Relaxed surfaces of Sn2Li4CdHgS8 (P1)

Miller indices refer to the conventional cell with roughly a = 6.9 Å, b = 8.2 Å, c = 6.5 Å, alpha = 90.0°, beta = 89.0°, gamma = 90.0°. A slab's termination, or an adsorbate's site, needn't be the most stable one. Unless it was free, the lattice is the bulk crystal's, which may come from another functional.

A (001) slab (2 Cd, 2 Hg, 8 Li, 16 S and 4 Sn atoms), relaxed in r2SCAN+rVV10 with the first 16 atoms held:
32
Lattice="6.9143 0 0 0.0194 8.1745 0 0 0 25.5705" pbc="T T F"
Li 5.746 0.023 10.5
Sn 5.736 4.09 10.501
S 1.172 4.215 11.024
S 1.268 8.13 10.961
S 4.674 6.112 11.217
S 4.762 2.09 11.356
Cd 2.211 2.096 11.819
Li 2.286 6.161 11.833
Hg 5.226 6.175 13.737
Li 4.982 2.062 13.78
S 2.564 6.183 14.247
S 2.606 2.032 14.363
S 6.123 0.14 14.596
S 6.062 4 14.639
Sn 1.576 0 15.1
Li 1.572 4.135 15.118
S 2.163 6.214 7.514
S 2.297 2.059 7.668
Li 4.601 2.111 7.77
Hg 4.546 6.338 7.93
S 5.908 0.181 8.026
S 5.805 4.135 8.098
Sn 1.384 0.09 8.523
Li 1.375 4.107 8.525
Li 5.954 0.038 17.116
Sn 5.951 4.195 17.09
S 1.529 0.049 17.499
Cd 2.762 2.216 17.559
S 1.427 4.268 17.567
Li 2.745 6.187 17.762
S 5.042 6.164 17.943
S 5.144 2.157 18.059

A (001) slab (3 Cd, 3 Hg, 12 Li, 24 S and 6 Sn atoms), relaxed in r2SCAN+rVV10 with the first 20 atoms held:
48
Lattice="6.9143 0 0 0.0194 8.1745 0 0 0 32.1176" pbc="T T F"
Cd 2.211 2.096 11.819
Li 2.286 6.161 11.833
Hg 5.226 6.175 13.737
Li 4.982 2.062 13.78
S 2.564 6.183 14.247
S 2.606 2.032 14.363
S 6.123 0.14 14.596
S 6.062 4 14.639
Sn 1.576 0 15.1
Li 1.572 4.135 15.118
Li 5.875 0.03 17.047
Sn 5.864 4.098 17.048
S 1.397 8.138 17.508
S 1.3 4.223 17.571
S 4.802 6.12 17.764
S 4.891 2.098 17.903
Cd 2.339 2.103 18.366
Li 2.414 6.169 18.38
Li 5.11 2.069 20.327
Hg 5.355 6.183 20.284
S 2.17 6.222 7.456
S 2.29 2.068 7.581
Li 4.589 2.12 7.784
Hg 4.544 6.334 7.929
S 5.896 0.189 8.046
S 5.802 4.139 8.125
Sn 1.387 0.101 8.453
Li 1.374 4.112 8.456
Li 5.819 0.062 10.539
Sn 5.785 4.1 10.534
S 1.331 8.13 10.892
S 1.229 4.218 10.967
S 4.699 6.129 11.224
S 4.783 2.107 11.369
S 2.651 6.188 20.759
S 2.699 2.033 20.925
S 6.166 0.15 21.201
S 6.094 4.02 21.255
Li 1.583 4.179 21.587
Sn 1.641 8.155 21.593
Li 6.073 0.055 23.738
Sn 6.057 4.218 23.71
S 1.641 0.048 23.999
Cd 2.869 2.218 24.029
S 1.547 4.284 24.071
Li 2.86 6.202 24.327
S 5.231 2.176 24.646
S 5.155 6.186 24.57
